Relaxed structures from a DFT study of interstitial C at the (131) twin boundary in C54 TiSi2

They can include metastable forms and reference structures, such as a clean host or a free molecule. Learned potentials proposed many of the starting structures, and made any amorphous part.

A slab (CSi96Ti48), relaxed in r2SCAN with the first 24 atoms held:
145
Lattice="6.2638 7.4844 0 -3.5063 7.4844 0 0 0 38.73" pbc="T T F"
Si 1.315 4.378 17.936
Si 2.694 11.862 17.936
Ti 0.093 6.913 18.009
Ti 4.978 6.913 18.009
Si -1.007 9.375 18.069
Si 3.877 9.375 18.069
Si -2.359 6.437 18.291
Si 2.526 6.437 18.291
Si 0.026 1.689 18.4
Si 1.405 9.173 18.4
Ti -1.11 4.064 18.481
Ti 0.269 11.548 18.481
Ti 1.395 2.971 20.236
Si 0.334 5.364 20.227
Ti 2.774 10.455 20.236
Si 1.713 12.848 20.227
Si -0.907 8.068 20.274
Si 3.978 8.069 20.274
Si 0.205 0.783 20.758
Ti -2.143 5.876 20.789
Ti 2.742 5.876 20.789
Si 1.584 8.267 20.758
Si -1.062 3.403 20.951
Si 0.317 10.887 20.951
Si 1.094 1.936 6.496
Ti -0.033 4.476 6.539
Si -1.266 6.99 6.534
Si 3.619 6.989 6.534
Si 2.473 9.42 6.496
Ti 1.346 11.96 6.539
Si 1.174 6.692 7.026
Si 2.553 14.176 7.027
Si 2.395 4.012 7.106
Ti 0.054 9.142 7.097
Ti 4.939 9.142 7.096
Si 3.774 11.496 7.106
Si -1.222 5.549 8.695
Si 3.663 5.549 8.695
Si -0.026 2.968 8.814
Ti -2.408 7.976 8.791
Ti 2.477 7.976 8.791
Si 1.353 10.453 8.814
Ti 1.216 5.13 9.306
Si -1.107 10.135 9.293
Si 3.778 10.135 9.293
Ti 2.595 12.615 9.306
Si 0.038 7.598 9.37
Si 4.923 7.598 9.37
Si -0.062 1.495 11.052
Ti -1.227 3.973 11.074
Si -2.403 6.454 11.096
Si 2.482 6.454 11.096
Si 1.317 8.979 11.052
Ti 0.152 11.458 11.074
Si 0.042 6.115 11.611
Si 4.927 6.115 11.611
Ti -1.121 8.592 11.65
Ti 3.764 8.592 11.65
Si 1.216 3.589 11.654
Si 2.595 11.073 11.654
Si 2.49 4.988 13.309
Si 3.869 12.472 13.308
Ti 1.315 7.462 13.362
Ti 6.2 7.462 13.362
Si 0.15 9.936 13.395
Si 5.035 9.936 13.395
Si 1.216 2.11 13.899
Ti 0.051 4.592 13.931
Si 2.595 9.594 13.899
Ti 1.43 12.076 13.931
Si -1.127 7.067 13.967
Si 3.758 7.067 13.967
Ti 2.491 3.461 15.627
Si 0.143 8.468 15.632
Si 5.028 8.467 15.632
Ti 3.869 10.945 15.626
Si 1.339 5.949 15.658
Si 2.718 13.433 15.658
Si 0.044 3.076 16.224
Si -1.095 5.591 16.16
Si 3.79 5.591 16.16
Si 1.423 10.56 16.224
Ti -2.293 8.087 16.256
Ti 2.592 8.088 16.256
Ti 0.247 6.982 22.455
Ti 5.131 6.983 22.455
Si -0.93 9.44 22.497
Si 3.953 9.441 22.497
Si 1.446 4.511 22.564
Si 2.824 11.995 22.563
Ti 0.141 2.381 23.058
Si -1.004 4.839 23.059
Si 3.882 4.841 23.062
Si -2.202 7.373 23.122
Si 2.683 7.375 23.125
Ti 1.519 9.867 23.062
Ti 2.595 3.526 24.825
Si 1.42 5.997 24.794
Si 0.265 8.529 24.84
Si 5.15 8.526 24.84
Ti 3.973 11.009 24.822
Si 2.798 13.478 24.788
Si -2.183 8.868 25.34
Si 2.701 8.864 25.341
Si 0.151 3.912 25.407
Ti -1.023 6.392 25.374
Ti 3.863 6.389 25.377
Si 1.533 11.392 25.411
Si -1.119 2.514 27.058
Si -2.296 5.045 27.121
Si 2.592 5.056 27.141
Ti -3.455 7.516 27.076
Ti 1.431 7.517 27.089
Si 0.268 9.998 27.067
Si 0.139 5.392 27.635
Si 1.524 12.869 27.631
Ti 1.329 2.908 27.656
Si -1.016 7.924 27.684
Si 3.871 7.916 27.689
Ti 2.708 10.39 27.68
Si -2.292 6.54 29.332
Si 2.581 6.52 29.349
Si 0.045 1.604 29.436
Ti -1.119 4.05 29.421
Si 1.427 9.056 29.433
Ti 0.284 11.529 29.426
Si 1.33 4.462 29.941
Ti 5.05 6.916 29.946
Si -1.002 9.401 29.902
Si 3.868 9.352 29.934
Ti 0.125 6.94 29.975
Si 2.729 11.96 30.045
Si 0.049 2.957 31.627
Ti -2.312 8.074 31.611
Si 3.96 5.537 31.686
Si -1.227 5.564 31.663
Ti 2.565 7.86 31.673
Si 1.459 10.457 31.718
Ti 2.478 3.574 32.188
Si 4.991 8.41 32.176
Ti 3.88 10.87 32.219
Si 0.078 8.569 32.26
Si 2.74 13.457 32.321
C 2.39 5.694 32.537
Si 0.715 6.323 32.715

A slab (CSi96Ti48), relaxed in r2SCAN with the first 24 atoms held:
145
Lattice="6.2638 7.4844 0 -3.5063 7.4844 0 0 0 38.73" pbc="T T F"
Si 1.315 4.378 17.936
Si 2.694 11.862 17.936
Ti 0.093 6.913 18.009
Ti 4.978 6.913 18.009
Si -1.007 9.375 18.069
Si 3.877 9.375 18.069
Si -2.359 6.437 18.291
Si 2.526 6.437 18.291
Si 0.026 1.689 18.4
Si 1.405 9.173 18.4
Ti -1.11 4.064 18.481
Ti 0.269 11.548 18.481
Ti 1.395 2.971 20.236
Si 0.334 5.364 20.227
Ti 2.774 10.455 20.236
Si 1.713 12.848 20.227
Si -0.907 8.068 20.274
Si 3.978 8.069 20.274
Si 0.205 0.783 20.758
Ti -2.143 5.876 20.789
Ti 2.742 5.876 20.789
Si 1.584 8.267 20.758
Si -1.062 3.403 20.951
Si 0.317 10.887 20.951
Si 1.091 1.934 6.496
Ti -0.035 4.474 6.54
Si -1.269 6.988 6.534
Si 3.617 6.988 6.534
Si 2.47 9.418 6.496
Ti 1.344 11.958 6.54
Si 1.172 6.69 7.027
Si 2.55 14.174 7.027
Si 2.393 4.01 7.106
Ti 0.052 9.14 7.097
Ti 4.937 9.14 7.097
Si 3.772 11.494 7.106
Si -1.224 5.547 8.696
Si 3.661 5.547 8.696
Si -0.028 2.967 8.814
Ti -2.41 7.975 8.791
Ti 2.475 7.975 8.791
Si 1.351 10.451 8.814
Ti 1.214 5.129 9.307
Si -1.109 10.133 9.294
Si 3.776 10.133 9.294
Ti 2.593 12.613 9.307
Si 0.036 7.596 9.37
Si 4.921 7.597 9.37
Si -0.064 1.494 11.052
Ti -1.228 3.972 11.074
Si -2.405 6.453 11.096
Si 2.48 6.453 11.096
Si 1.315 8.978 11.052
Ti 0.151 11.456 11.074
Si 0.041 6.114 11.612
Si 4.926 6.114 11.612
Ti -1.123 8.59 11.65
Ti 3.762 8.59 11.65
Si 1.214 3.587 11.654
Si 2.593 11.072 11.654
Si 2.489 4.987 13.309
Si 3.868 12.471 13.309
Ti 1.313 7.461 13.362
Ti 6.198 7.461 13.362
Si 0.149 9.935 13.395
Si 5.034 9.935 13.395
Si 1.215 2.109 13.899
Ti 0.05 4.591 13.931
Si 2.594 9.594 13.899
Ti 1.429 12.075 13.931
Si -1.128 7.067 13.967
Si 3.757 7.066 13.967
Ti 2.49 3.461 15.627
Si 0.142 8.467 15.632
Si 5.027 8.467 15.632
Ti 3.869 10.945 15.626
Si 1.338 5.948 15.658
Si 2.717 13.433 15.658
Si 0.043 3.076 16.224
Si -1.095 5.59 16.16
Si 3.789 5.59 16.16
Si 1.422 10.56 16.224
Ti -2.294 8.087 16.256
Ti 2.591 8.087 16.256
Ti 0.247 6.981 22.456
Ti 5.129 6.981 22.451
Si -0.929 9.44 22.499
Si 3.953 9.439 22.495
Si 1.446 4.509 22.564
Si 2.823 11.992 22.559
Ti 0.141 2.38 23.058
Si -1.004 4.838 23.056
Si 3.882 4.839 23.064
Si -2.203 7.37 23.115
Si 2.683 7.377 23.127
Ti 1.521 9.865 23.064
Ti 2.597 3.522 24.825
Si 1.423 5.993 24.789
Si 0.271 8.521 24.845
Si 5.149 8.529 24.842
Ti 3.969 11.01 24.821
Si 2.795 13.484 24.795
Si -2.178 8.855 25.327
Si 0.15 3.906 25.396
Ti -1.024 6.383 25.361
Ti 3.861 6.392 25.382
Si 2.705 8.864 25.351
Si 1.533 11.396 25.416
Si -1.13 2.515 27.059
Si -2.302 5.049 27.127
Si 2.601 5.041 27.128
Ti -3.462 7.525 27.082
Ti 1.441 7.519 27.094
Si 0.269 9.987 27.066
Ti 1.323 2.885 27.624
Si 0.146 5.388 27.598
Si -1.015 7.906 27.682
Si 3.873 7.914 27.726
Ti 2.702 10.384 27.691
Si 1.526 12.876 27.661
Si -2.324 6.53 29.333
Si 0.046 1.546 29.363
Ti -1.14 4.102 29.391
Si 2.607 6.517 29.386
Ti 0.278 11.495 29.411
Si 1.448 9.049 29.484
Si 1.365 4.415 29.813
Ti 0.153 6.871 29.923
Si -1.014 9.345 29.887
Si 3.928 9.411 29.977
Ti 5.021 6.913 30.057
Si 2.691 11.984 30.103
Si 0.045 3.897 31.702
Si 3.641 5.489 31.684
Si -1.321 5.79 31.748
Ti 2.615 8.035 31.677
Ti -2.321 8.117 31.685
Si 1.42 10.415 31.7
Ti 2.347 3.234 32.183
Si 0.126 8.295 32.196
Ti 3.924 10.911 32.208
Si 1.296 5.939 32.288
Si 2.585 13.368 32.327
Si 5.036 8.473 32.401
C 0.152 2.257 32.527

A slab (CSi96Ti48), relaxed in r2SCAN with the first 24 atoms held:
145
Lattice="6.2638 7.4844 0 -3.5063 7.4844 0 0 0 38.73" pbc="T T F"
Si 1.315 4.378 17.936
Si 2.694 11.862 17.936
Ti 0.093 6.913 18.009
Ti 4.978 6.913 18.009
Si -1.007 9.375 18.069
Si 3.877 9.375 18.069
Si -2.359 6.437 18.291
Si 2.526 6.437 18.291
Si 0.026 1.689 18.4
Si 1.405 9.173 18.4
Ti -1.11 4.064 18.481
Ti 0.269 11.548 18.481
Ti 1.395 2.971 20.236
Si 0.334 5.364 20.227
Ti 2.774 10.455 20.236
Si 1.713 12.848 20.227
Si -0.907 8.068 20.274
Si 3.978 8.069 20.274
Si 0.205 0.783 20.758
Ti -2.143 5.876 20.789
Ti 2.742 5.876 20.789
Si 1.584 8.267 20.758
Si -1.062 3.403 20.951
Si 0.317 10.887 20.951
Si 1.093 1.934 6.496
Ti -0.033 4.474 6.539
Si -1.267 6.987 6.534
Si 3.618 6.987 6.534
Si 2.472 9.418 6.496
Ti 1.345 11.958 6.539
Si 1.173 6.689 7.026
Si 2.552 14.174 7.026
Si 2.395 4.009 7.105
Ti 0.054 9.139 7.096
Ti 4.939 9.139 7.096
Si 3.774 11.494 7.105
Si -1.223 5.547 8.695
Si 3.662 5.547 8.695
Si -0.026 2.966 8.813
Ti -2.409 7.974 8.791
Ti 2.477 7.974 8.791
Si 1.353 10.45 8.813
Ti 1.216 5.128 9.306
Si -1.107 10.133 9.293
Si 3.778 10.133 9.293
Ti 2.595 12.613 9.306
Si 0.038 7.596 9.37
Si 4.923 7.596 9.37
Si -0.062 1.493 11.052
Ti -1.227 3.972 11.074
Si -2.403 6.453 11.096
Si 2.482 6.452 11.096
Si 1.316 8.978 11.052
Ti 0.152 11.456 11.074
Si 0.042 6.114 11.611
Si 4.927 6.114 11.611
Ti -1.122 8.59 11.65
Ti 3.763 8.59 11.649
Si 1.215 3.587 11.654
Si 2.594 11.071 11.654
Si 2.49 4.987 13.309
Si 3.869 12.471 13.308
Ti 1.314 7.461 13.361
Ti 6.199 7.461 13.362
Si 0.15 9.934 13.395
Si 5.035 9.935 13.395
Si 1.216 2.109 13.899
Ti 0.051 4.59 13.931
Si 2.595 9.593 13.899
Ti 1.43 12.075 13.931
Si -1.127 7.066 13.967
Si 3.758 7.066 13.967
Ti 2.491 3.46 15.627
Si 0.143 8.467 15.632
Si 5.028 8.467 15.632
Ti 3.869 10.945 15.626
Si 1.339 5.948 15.658
Si 2.718 13.433 15.658
Si 0.044 3.075 16.224
Si -1.095 5.59 16.16
Si 3.79 5.59 16.16
Si 1.423 10.56 16.224
Ti -2.293 8.087 16.256
Ti 2.592 8.087 16.256
Ti 0.245 6.984 22.455
Ti 5.131 6.983 22.455
Si -0.932 9.441 22.494
Si 3.954 9.443 22.5
Si 1.446 4.51 22.565
Si 2.824 11.996 22.563
Ti 0.14 2.382 23.061
Si -1.003 4.839 23.064
Si 3.882 4.841 23.06
Si -2.204 7.377 23.124
Si 2.683 7.375 23.122
Ti 1.519 9.868 23.061
Ti 2.592 3.526 24.819
Si 1.418 5.992 24.791
Si 0.263 8.524 24.836
Si 5.15 8.528 24.845
Ti 3.972 11.009 24.827
Si 2.797 13.48 24.79
Si -2.183 8.867 25.339
Si 2.703 8.863 25.337
Si 0.152 3.909 25.42
Ti -1.024 6.389 25.374
Ti 3.86 6.39 25.374
Si 1.529 11.394 25.402
Si -1.118 2.513 27.075
Si -2.292 5.046 27.121
Si 2.582 5.051 27.13
Ti -3.456 7.528 27.082
Ti 1.423 7.521 27.084
Si 0.255 10.005 27.059
Si 1.522 12.877 27.614
Ti 1.326 2.902 27.682
Si 0.146 5.382 27.652
Si -1.013 7.919 27.678
Si 3.867 7.913 27.695
Ti 2.702 10.388 27.656
Ti -1.113 4.044 29.425
Si 2.57 6.519 29.37
Si -2.282 6.595 29.352
Si 1.414 8.993 29.364
Ti 0.237 11.557 29.404
Si 0.044 1.595 29.468
Ti 5.02 6.915 29.93
Si -1.005 9.358 29.936
Si 2.75 12.071 29.942
Ti 0.133 6.878 29.986
Si 3.874 9.389 29.951
Si 1.317 4.457 30.088
Si 1.543 10.571 31.293
Si 0.063 2.949 31.699
Si -1.216 5.567 31.69
Si 3.666 5.662 31.721
Ti -2.343 8.048 31.669
Ti 2.447 8.161 31.723
Ti 2.706 3.246 32.232
Si 4.935 8.332 32.225
Ti 3.866 10.892 32.215
Si 2.578 13.382 32.218
Si 1.234 5.878 32.321
Si -0.003 8.03 32.59
C 0.989 9.579 32.686

A slab (CSi96Ti48), relaxed in r2SCAN with the first 24 atoms held:
145
Lattice="6.2638 7.4844 0 -3.5063 7.4844 0 0 0 38.73" pbc="T T F"
Si 1.315 4.378 17.936
Si 2.694 11.862 17.936
Ti 0.093 6.913 18.009
Ti 4.978 6.913 18.009
Si -1.007 9.375 18.069
Si 3.877 9.375 18.069
Si -2.359 6.437 18.291
Si 2.526 6.437 18.291
Si 0.026 1.689 18.4
Si 1.405 9.173 18.4
Ti -1.11 4.064 18.481
Ti 0.269 11.548 18.481
Ti 1.395 2.971 20.236
Si 0.334 5.364 20.227
Ti 2.774 10.455 20.236
Si 1.713 12.848 20.227
Si -0.907 8.068 20.274
Si 3.978 8.069 20.274
Si 0.205 0.783 20.758
Ti -2.143 5.876 20.789
Ti 2.742 5.876 20.789
Si 1.584 8.267 20.758
Si -1.062 3.403 20.951
Si 0.317 10.887 20.951
Si 1.093 1.935 6.496
Ti -0.034 4.475 6.539
Si -1.267 6.989 6.534
Si 3.618 6.989 6.534
Si 2.472 9.419 6.495
Ti 1.345 11.96 6.539
Si 1.173 6.691 7.026
Si 2.552 14.175 7.026
Si 2.395 4.011 7.105
Ti 0.053 9.141 7.096
Ti 4.938 9.141 7.096
Si 3.773 11.495 7.105
Si -1.223 5.548 8.695
Si 3.662 5.548 8.695
Si -0.026 2.967 8.813
Ti -2.409 7.975 8.791
Ti 2.476 7.975 8.791
Si 1.352 10.452 8.813
Ti 1.216 5.13 9.306
Si -1.107 10.134 9.293
Si 3.778 10.134 9.293
Ti 2.594 12.614 9.306
Si 0.038 7.597 9.37
Si 4.923 7.597 9.37
Si -0.063 1.495 11.052
Ti -1.227 3.973 11.074
Si -2.403 6.454 11.096
Si 2.482 6.454 11.096
Si 1.316 8.979 11.052
Ti 0.152 11.457 11.074
Si 0.042 6.115 11.611
Si 4.927 6.115 11.611
Ti -1.122 8.591 11.649
Ti 3.763 8.591 11.649
Si 1.215 3.588 11.654
Si 2.594 11.073 11.653
Si 2.49 4.987 13.308
Si 3.869 12.472 13.308
Ti 1.314 7.462 13.361
Ti 6.199 7.462 13.361
Si 0.15 9.935 13.394
Si 5.035 9.935 13.394
Si 1.216 2.11 13.899
Ti 0.051 4.591 13.931
Si 2.595 9.594 13.899
Ti 1.429 12.075 13.931
Si -1.127 7.067 13.966
Si 3.758 7.067 13.966
Ti 2.49 3.461 15.626
Si 0.143 8.467 15.631
Si 5.028 8.467 15.631
Ti 3.869 10.945 15.626
Si 1.339 5.949 15.657
Si 2.718 13.433 15.657
Si 0.044 3.076 16.224
Si -1.095 5.59 16.16
Si 3.79 5.591 16.16
Si 1.423 10.56 16.224
Ti -2.293 8.087 16.256
Ti 2.592 8.088 16.256
Ti 0.246 6.984 22.456
Ti 5.132 6.984 22.455
Si -0.931 9.442 22.498
Si 3.953 9.442 22.497
Si 1.446 4.513 22.566
Si 2.824 11.995 22.563
Ti 0.141 2.384 23.061
Si -1.002 4.841 23.061
Si 3.883 4.842 23.062
Si -2.202 7.376 23.122
Si 2.683 7.375 23.123
Ti 1.52 9.868 23.063
Ti 2.593 3.525 24.823
Si 1.421 5.995 24.794
Si 0.266 8.529 24.842
Si 5.15 8.529 24.84
Ti 3.972 11.011 24.824
Si 2.799 13.48 24.793
Si -2.182 8.863 25.338
Si 2.707 8.866 25.338
Si 0.152 3.908 25.41
Ti -1.022 6.394 25.376
Ti 3.862 6.393 25.377
Si 1.531 11.396 25.411
Si -1.119 2.515 27.069
Si -2.29 5.05 27.131
Si 2.596 5.044 27.13
Ti -3.459 7.522 27.087
Ti 1.433 7.527 27.082
Si 0.262 10.001 27.064
Si 0.156 5.394 27.639
Si 1.526 12.869 27.646
Ti 1.327 2.899 27.655
Si -1.012 7.919 27.693
Si 3.868 7.909 27.685
Ti 2.702 10.391 27.662
Si 0.041 1.584 29.413
Ti -1.129 4.065 29.394
Si -2.295 6.523 29.353
Si 2.585 6.52 29.354
Si 1.422 9.068 29.44
Ti 0.258 11.534 29.436
Si -1.028 9.385 29.888
Si 3.886 9.402 29.933
Si 1.314 4.489 30.021
Ti 0.144 6.915 29.975
Ti 5.016 6.91 29.968
Si 2.704 11.978 30.069
Si -0.004 2.993 31.525
Ti 2.606 8.04 31.616
Si 1.453 10.443 31.618
Si -1.179 5.572 31.665
Si 3.723 5.607 31.73
Ti -2.255 8.118 31.756
Si 1.278 5.881 32.215
Si 4.992 8.399 32.235
Ti 3.878 10.905 32.238
Si 2.638 13.372 32.237
Ti 2.441 3.334 32.3
Si 0.302 8.325 32.379
C -1.152 9.027 33.136

A slab (CSi96Ti48), relaxed in r2SCAN with the first 24 atoms held:
145
Lattice="6.2638 7.4844 0 -3.5063 7.4844 0 0 0 38.73" pbc="T T F"
Si 1.315 4.378 17.936
Si 2.694 11.862 17.936
Ti 0.093 6.913 18.009
Ti 4.978 6.913 18.009
Si -1.007 9.375 18.069
Si 3.877 9.375 18.069
Si -2.359 6.437 18.291
Si 2.526 6.437 18.291
Si 0.026 1.689 18.4
Si 1.405 9.173 18.4
Ti -1.11 4.064 18.481
Ti 0.269 11.548 18.481
Ti 1.395 2.971 20.236
Si 0.334 5.364 20.227
Ti 2.774 10.455 20.236
Si 1.713 12.848 20.227
Si -0.907 8.068 20.274
Si 3.978 8.069 20.274
Si 0.205 0.783 20.758
Ti -2.143 5.876 20.789
Ti 2.742 5.876 20.789
Si 1.584 8.267 20.758
Si -1.062 3.403 20.951
Si 0.317 10.887 20.951
C -1.368 8.378 5.926
Si 0.945 2.17 6.307
Si -1.438 6.642 6.338
Ti -0.078 4.513 6.544
Si 3.567 7 6.489
Si 2.452 9.415 6.517
Ti 1.306 11.904 6.54
Si 1.213 6.617 7.069
Ti 4.875 9.098 7.13
Ti 0.033 9.175 7.097
Si 3.737 11.467 7.148
Si 2.402 14.07 7.085
Si 2.37 4.076 7.159
Ti -2.416 7.996 8.58
Si -1.235 5.56 8.707
Si 3.659 5.553 8.733
Si -0.052 2.982 8.795
Ti 2.476 7.965 8.796
Si 1.352 10.443 8.832
Ti 1.203 5.12 9.338
Si -1.131 10.139 9.299
Si 3.763 10.124 9.324
Ti 2.578 12.584 9.346
Si 0.016 7.596 9.369
Si 4.939 7.591 9.389
Si -0.058 1.496 11.053
Ti -1.228 3.98 11.065
Si -2.413 6.467 11.084
Si 2.478 6.45 11.112
Si 1.312 8.969 11.059
Ti 0.148 11.45 11.078
Si 0.035 6.13 11.604
Si 4.924 6.114 11.609
Ti -1.124 8.59 11.649
Ti 3.768 8.588 11.645
Si 1.212 3.585 11.657
Si 2.59 11.066 11.664
Si 2.488 4.986 13.312
Si 3.867 12.477 13.302
Ti 1.31 7.457 13.366
Ti 6.197 7.464 13.357
Si 0.149 9.931 13.399
Si 5.033 9.936 13.389
Si 1.216 2.109 13.901
Ti 0.048 4.592 13.93
Si 2.595 9.588 13.897
Ti 1.429 12.073 13.932
Si -1.131 7.068 13.968
Si 3.757 7.068 13.97
Ti 2.489 3.461 15.627
Si 0.143 8.465 15.633
Si 5.027 8.468 15.63
Ti 3.867 10.947 15.622
Si 1.337 5.946 15.661
Si 2.717 13.436 15.654
Si 0.042 3.075 16.224
Si -1.097 5.591 16.161
Si 3.789 5.59 16.159
Si 1.423 10.559 16.225
Ti -2.293 8.088 16.255
Ti 2.591 8.086 16.255
Ti 0.248 6.984 22.455
Ti 5.133 6.984 22.455
Si -0.929 9.443 22.5
Si 3.956 9.443 22.5
Si 1.447 4.513 22.565
Si 2.826 11.997 22.565
Ti 0.143 2.384 23.061
Si -1.001 4.841 23.061
Si 3.884 4.842 23.061
Si -2.201 7.376 23.122
Si 2.684 7.377 23.122
Ti 1.522 9.868 23.061
Ti 2.597 3.526 24.824
Si 1.424 5.994 24.792
Si 0.268 8.531 24.842
Si 5.154 8.531 24.842
Ti 3.975 11.011 24.824
Si 2.803 13.479 24.793
Si -2.177 8.865 25.339
Si 2.708 8.865 25.339
Si 0.156 3.911 25.411
Ti -1.018 6.394 25.376
Ti 3.867 6.394 25.376
Si 1.535 11.395 25.411
Si -1.112 2.518 27.073
Si -2.288 5.048 27.125
Si 2.597 5.048 27.125
Ti -3.452 7.524 27.082
Ti 1.433 7.524 27.082
Si 0.267 10.003 27.072
Si 0.153 5.389 27.642
Si 1.532 12.874 27.642
Ti 1.333 2.906 27.659
Si -1.013 7.915 27.688
Si 3.872 7.915 27.688
Ti 2.712 10.39 27.659
Si 0.07 1.584 29.441
Ti -1.111 4.066 29.435
Si -2.29 6.534 29.37
Si 2.595 6.534 29.37
Si 1.449 9.068 29.441
Ti 0.268 11.55 29.435
Ti 0.149 6.908 29.939
Ti 5.034 6.908 29.939
Si -0.974 9.386 29.919
Si 3.911 9.386 29.919
Si 1.337 4.484 30.039
Si 2.716 11.968 30.039
Si 0.071 2.947 31.632
Ti -2.274 8.081 31.644
Ti 2.611 8.082 31.644
Si 1.449 10.432 31.632
Si -1.153 5.635 31.718
Si 3.732 5.635 31.718
Ti 2.528 3.412 32.197
Si 1.289 5.928 32.205
Si 5.031 8.35 32.237
Si 0.146 8.35 32.237
Ti 3.906 10.896 32.197
Si 2.668 13.412 32.205

A slab (CSi96Ti48), relaxed in r2SCAN with the first 24 atoms held:
145
Lattice="6.2638 7.4844 0 -3.5063 7.4844 0 0 0 38.73" pbc="T T F"
Si 1.315 4.378 17.936
Si 2.694 11.862 17.936
Ti 0.093 6.913 18.009
Ti 4.978 6.913 18.009
Si -1.007 9.375 18.069
Si 3.877 9.375 18.069
Si -2.359 6.437 18.291
Si 2.526 6.437 18.291
Si 0.026 1.689 18.4
Si 1.405 9.173 18.4
Ti -1.11 4.064 18.481
Ti 0.269 11.548 18.481
Ti 1.395 2.971 20.236
Si 0.334 5.364 20.227
Ti 2.774 10.455 20.236
Si 1.713 12.848 20.227
Si -0.907 8.068 20.274
Si 3.978 8.069 20.274
Si 0.205 0.783 20.758
Ti -2.143 5.876 20.789
Ti 2.742 5.876 20.789
Si 1.584 8.267 20.758
Si -1.062 3.403 20.951
Si 0.317 10.887 20.951
Si 1.095 1.938 6.496
Ti -0.031 4.478 6.539
Si -1.265 6.991 6.534
Si 3.62 6.991 6.534
Si 2.474 9.422 6.496
Ti 1.348 11.962 6.539
Si 1.175 6.693 7.027
Si 2.554 14.177 7.027
Si 2.397 4.013 7.105
Ti 0.056 9.143 7.096
Ti 4.941 9.143 7.096
Si 3.776 11.497 7.106
Si -1.221 5.55 8.695
Si 3.664 5.55 8.695
Si -0.024 2.97 8.814
Ti -2.407 7.978 8.791
Ti 2.478 7.978 8.791
Si 1.354 10.454 8.814
Ti 1.218 5.132 9.306
Si -1.106 10.136 9.293
Si 3.779 10.136 9.293
Ti 2.597 12.616 9.306
Si 0.04 7.599 9.37
Si 4.925 7.599 9.37
Si -0.061 1.496 11.052
Ti -1.225 3.975 11.074
Si -2.402 6.455 11.096
Si 2.483 6.455 11.096
Si 1.318 8.981 11.052
Ti 0.153 11.459 11.074
Si 0.044 6.116 11.611
Si 4.928 6.116 11.611
Ti -1.12 8.593 11.65
Ti 3.765 8.593 11.65
Si 1.217 3.59 11.654
Si 2.596 11.074 11.654
Si 2.491 4.989 13.309
Si 3.87 12.473 13.309
Ti 1.315 7.463 13.362
Ti 6.2 7.463 13.362
Si 0.151 9.937 13.395
Si 5.036 9.936 13.395
Si 1.217 2.111 13.899
Ti 0.052 4.592 13.931
Si 2.596 9.595 13.899
Ti 1.43 12.076 13.931
Si -1.126 7.068 13.967
Si 3.759 7.068 13.967
Ti 2.491 3.461 15.627
Si 0.143 8.468 15.632
Si 5.028 8.468 15.632
Ti 3.869 10.946 15.627
Si 1.339 5.95 15.658
Si 2.718 13.434 15.658
Si 0.044 3.076 16.224
Si -1.095 5.591 16.16
Si 3.79 5.591 16.16
Si 1.423 10.56 16.224
Ti -2.293 8.088 16.256
Ti 2.592 8.088 16.256
Ti 0.246 6.983 22.454
Ti 5.131 6.983 22.455
Si -0.93 9.441 22.496
Si 3.954 9.442 22.5
Si 1.447 4.509 22.563
Si 2.824 11.995 22.563
Ti 0.141 2.383 23.061
Si -1.003 4.839 23.06
Si 3.882 4.841 23.061
Si -2.203 7.374 23.122
Si 2.683 7.376 23.123
Ti 1.519 9.868 23.061
Ti 2.596 3.525 24.824
Si 1.422 5.996 24.793
Si 0.267 8.526 24.84
Si 5.152 8.53 24.843
Ti 3.973 11.01 24.824
Si 2.797 13.479 24.791
Si -2.178 8.864 25.337
Si 2.703 8.865 25.34
Si 0.154 3.91 25.405
Ti -1.024 6.389 25.369
Ti 3.863 6.395 25.38
Si 1.532 11.396 25.412
Si -1.118 2.518 27.068
Si 2.595 5.049 27.128
Si -2.294 5.052 27.126
Ti -3.457 7.522 27.084
Ti 1.432 7.519 27.085
Si 0.271 9.994 27.064
Si 0.14 5.384 27.622
Si 1.53 12.871 27.642
Ti 1.327 2.906 27.652
Si -1.02 7.91 27.672
Si 3.872 7.922 27.686
Ti 2.71 10.394 27.678
Si 2.581 6.535 29.337
Si 0.056 1.582 29.445
Ti -1.139 4.073 29.422
Si -2.309 6.542 29.363
Ti 0.272 11.526 29.412
Si 1.456 9.06 29.451
Ti 0.141 6.911 29.927
Si -0.964 9.382 29.873
Si 3.899 9.389 29.924
Si 1.315 4.47 29.978
Ti 5.005 6.91 30.019
Si 2.697 11.979 30.083
Si 0.082 3.035 31.579
Si 3.366 5.449 31.595
Ti -2.196 8.148 31.617
Si -1.111 5.64 31.707
Ti 2.709 8.007 31.669
Si 1.457 10.46 31.721
Ti 2.491 3.273 32.203
Si 0.23 8.36 32.207
Ti 3.889 10.925 32.228
Si 1.165 5.978 32.343
C 4.466 6.699 32.273
Si 2.729 13.483 32.274
Si 5.133 8.442 32.359
